Relaxed structures from a DFT study of the aqueous cleavage of the Si-N bond of Si(NHSiH3)(NH2)2-NH2 (a cluster model of silicon nitride) by HF with H3O⁺; 3 further explicit waters, its parts already together

They can include metastable forms and fragments. Learned potentials proposed many of the starting structures.

The reactants' complex (1 F, 20 H, 4 N, 4 O and 2 Si atoms, charge +1, singlet), relaxed in B3LYP-D4 in a continuum of water:
31
pbc="F F F"
N 1.774 0.008 1.927
Si 0.917 0.816 0.535
N 1.694 2.283 0.339
N 0.867 -0.136 -0.839
Si 1.944 -0.175 -2.211
N -0.762 0.883 1.187
F -1.762 -1.512 1.555
O 0.481 -2.338 2.523
O -2.183 2.08 -0.877
O -1.434 -1.968 -0.958
O -2.353 -0.009 -2.622
H 2.752 -0.212 1.69
H -2.282 1.352 -1.543
H 2.129 2.788 1.109
H 1.514 2.888 -0.46
H 0.088 -0.815 -0.904
H 1.84 -1.52 -2.822
H 1.585 0.846 -3.227
H 3.331 0.082 -1.758
H -1.386 1.364 0.482
H -2.038 -0.768 -2.072
H -0.835 1.415 2.063
H -0.44 -2.102 2.21
H 1.81 0.586 2.779
H 1.313 -0.915 2.205
H -3.084 2.389 -0.697
H 0.399 -2.512 3.473
H -1.622 -1.886 0.021
H -1.197 -0.084 1.368
H -1.692 0.084 -3.325
H -1.368 -2.913 -1.152

The products' complex (1 F, 20 H, 4 N, 4 O and 2 Si atoms, charge +1, singlet), relaxed in B3LYP-D4 in a continuum of water:
31
pbc="F F F"
N 1.188 0.534 0.879
Si 0.062 0.987 -0.382
N 0.064 -0.87 -1.023
N -1.645 0.897 -0.088
Si -2.646 2.146 0.557
N -0.571 -0.641 2.795
F 0.074 2.633 0.141
O 0.634 1.415 -1.918
O 2.87 -1.866 -1.365
O -1.555 -2.54 0.916
O 2.969 0.386 -2.932
H 1.69 1.299 1.326
H 0.133 -0.15 2.166
H -0.416 -0.951 -1.924
H 1.014 -1.252 -1.16
H -2.132 0.027 -0.294
H -4.022 1.587 0.657
H -2.239 2.581 1.919
H -2.716 3.361 -0.296
H -1.03 -1.388 2.232
H -1.275 0.028 3.123
H -0.423 -1.508 -0.374
H 2.107 0.764 -2.628
H 1.836 -0.234 0.709
H -2.504 -2.526 0.712
H 3.383 -1.683 -0.564
H 3.013 -1.077 -1.943
H -1.345 -3.477 1.057
H -0.099 -1.055 3.606
H 2.847 0.201 -3.876
H 0.735 2.372 -2.03

An intermediate (1 F, 20 H, 4 N, 4 O and 2 Si atoms, charge +1, singlet), relaxed in B3LYP-D4 in a continuum of water:
31
pbc="F F F"
N 1.034 -1.348 0.073
Si -0.508 -0.539 0.054
N -0.854 -1.334 -1.735
N -1.986 -1.193 0.659
Si -2.721 -1.266 2.229
N -0.062 0.337 1.748
F -1.053 3.206 0.284
O -0.572 0.988 -0.649
O 2.817 0.46 -1.139
O 0.891 1.413 -2.821
O 2.324 1.918 1.188
H 1.136 -2.205 -0.471
H 1.499 -1.484 0.97
H -1.725 -0.983 -2.146
H -0.113 -1.107 -2.408
H -2.544 -1.698 -0.029
H -3.956 -2.073 2.106
H -1.818 -1.891 3.232
H -3.063 0.086 2.745
H -0.777 0.996 2.074
H 0.135 -0.295 2.531
H -0.929 -2.357 -1.72
H -0.862 2.301 -0.079
H 2.258 -0.269 -0.748
H 0.745 0.838 -3.588
H 2.602 1.504 0.339
H 3.679 0.065 -1.339
H 1.711 1.073 -2.388
H 0.797 0.909 1.609
H 2.037 2.812 0.948
H -0.121 1.135 -1.53

An intermediate (1 F, 20 H, 4 N, 4 O and 2 Si atoms, charge +1, singlet), relaxed in B3LYP-D4 in a continuum of water:
31
pbc="F F F"
N -0.6 1.953 0.442
Si -0.334 0.036 0.624
N 0.117 -1.872 0.619
N -0.935 -0.036 2.225
Si -1.636 1.132 3.311
N 1.491 0.36 0.446
F 2.031 0.286 -2.109
O -1.207 -0.109 -0.754
O 0.529 2.433 -2.178
O -1.331 -2.325 -2.294
O 1.364 -2.203 -2.039
H -0.156 2.555 1.145
H -1.595 2.204 0.418
H -0.727 -2.455 0.641
H 0.689 -2.17 1.418
H -0.919 -0.965 2.647
H -2.876 1.727 2.751
H -1.946 0.423 4.572
H -0.694 2.249 3.578
H 1.791 1.274 0.804
H 1.678 -1.26 -2.155
H 0.634 -2.144 -0.239
H -1.292 -0.954 -1.269
H -0.22 2.249 -0.484
H -1.668 -2.084 -3.171
H 1.776 0.335 -0.59
H 1.107 3.205 -2.268
H 1.133 1.645 -2.242
H 2.081 -0.328 0.927
H -0.349 -2.385 -2.394
H 2.067 -2.774 -2.383

An intermediate (1 F, 20 H, 4 N, 4 O and 2 Si atoms, charge +1, singlet), relaxed in B3LYP-D4 in a continuum of water:
31
pbc="F F F"
N 1.171 -0.674 -0.698
Si -0.75 -0.374 -0.415
N -0.927 -2.344 -0.475
N -2.509 -0.164 -0.261
Si -3.654 -0.016 -1.529
N -0.428 1.555 -0.493
F -0.861 -0.362 -2.123
O -0.381 -0.421 1.276
O 3.629 1.385 1.918
O 2.501 1.942 -0.488
O 1.865 -0.505 2.768
H 1.733 0.195 -0.698
H 1.348 -1.131 -1.596
H -0.073 -2.893 -0.333
H -1.584 -2.641 0.251
H -2.908 -0.163 0.676
H -3.716 -1.201 -2.431
H -5.002 0.148 -0.918
H -3.416 1.163 -2.409
H -0.867 1.96 -1.325
H -0.868 2.005 0.314
H -1.325 -2.649 -1.369
H 1.046 -0.496 2.205
H 1.582 -1.269 0.027
H 2.975 1.805 0.373
H 3 0.697 2.259
H 3.586 2.109 2.561
H 3.186 2.139 -1.143
H 0.558 1.856 -0.5
H 2.21 -1.408 2.702
H -1.121 -0.248 1.874

An intermediate (1 F, 20 H, 4 N, 4 O and 2 Si atoms, charge +1, singlet), relaxed in B3LYP-D4 in a continuum of water:
31
pbc="F F F"
N -0.61 -1.967 1.333
Si -0.319 -0.554 0.031
N -0.589 0.682 1.399
N -1.776 -0.85 -0.825
Si -2.762 0.214 -1.779
N 1.241 -1.157 -0.259
F 1.805 1.207 2.376
O 0.053 0.942 -1.037
O 1.976 2.285 0.041
O 1.485 -1.258 3.262
O 0.707 0.385 -3.494
H 0.096 -1.89 2.094
H -0.506 -2.902 0.923
H 0.335 0.936 1.867
H -0.991 1.559 1.049
H -2.221 -1.749 -0.642
H -2.164 0.533 -3.101
H -4.052 -0.483 -2.001
H -3.016 1.499 -1.08
H 1.618 -2.002 0.158
H 1.899 -0.717 -0.895
H -1.219 0.358 2.141
H 0.796 1.546 -0.665
H -1.536 -1.95 1.772
H 2.297 -1.772 3.143
H 1.819 3.238 0.121
H 2.005 1.932 0.981
H 1.71 -0.341 2.953
H 0.309 0.742 -1.999
H 0.055 0.751 -4.113
H 1.554 0.783 -3.755

An intermediate (1 F, 20 H, 4 N, 4 O and 2 Si atoms, charge +1, singlet), relaxed in B3LYP-D4 in a continuum of water:
31
pbc="F F F"
N -2.542 -0.253 0.837
Si -0.698 0.461 1.11
N 1.086 1.155 1.486
N -0.473 0.596 -0.632
Si -1.322 1.688 -1.691
N -0.313 -0.979 1.944
F 1.411 -2.988 -0.596
O -1.304 1.834 1.848
O 2.359 0.931 -1.712
O 2.914 -0.869 0.306
O -0.613 -2.038 -1.511
H -3.17 0.385 0.337
H -2.531 -1.122 0.292
H 1.241 2.067 1.048
H 1.236 1.287 2.491
H 0.522 0.624 -0.903
H -0.903 3.104 -1.521
H -1.064 1.293 -3.097
H -2.776 1.6 -1.413
H -0.934 -1.777 2.03
H -0.626 -1.07 -1.247
H 1.832 0.523 1.149
H -2.258 1.926 1.974
H -3.008 -0.472 1.725
H 2.436 -1.683 0.042
H 2.434 0.495 -2.573
H 2.681 0.266 -1.061
H 3.814 -1.15 0.53
H 0.617 -1.192 2.292
H -0.603 -2.049 -2.481
H 0.556 -2.592 -0.999

An intermediate (1 F, 20 H, 4 N, 4 O and 2 Si atoms, charge +1, singlet), relaxed in B3LYP-D4 in a continuum of water:
31
pbc="F F F"
N 0.331 1.891 -1.444
Si -0.11 0.229 -0.538
N 1.453 -0.35 -0.865
N -1.565 -0.018 -1.411
Si -3.011 -0.878 -0.981
N -0.413 1.223 1.01
F 1.87 1.204 2.328
O -0.45 -1.266 0.539
O 2.572 2.688 0.262
O 1.156 -1.261 2.558
O -0.185 -3.594 -0.589
H -0.435 2.572 -1.469
H 0.61 1.739 -2.42
H 1.795 -1.246 -0.533
H 2.146 0.145 -1.418
H -1.669 0.538 -2.26
H -4.049 -0.487 -1.966
H -2.845 -2.353 -1.03
H -3.475 -0.523 0.384
H -1.131 0.797 1.606
H -0.723 2.186 0.839
H 0.474 1.284 1.598
H -0.359 -2.167 0.08
H 1.136 2.345 -0.966
H 1.512 -0.322 2.564
H 2.64 3.606 0.56
H 2.388 2.159 1.084
H 0.728 -1.387 3.419
H 0.136 -1.321 1.382
H 0.481 -3.576 -1.295
H -1.009 -3.859 -1.029
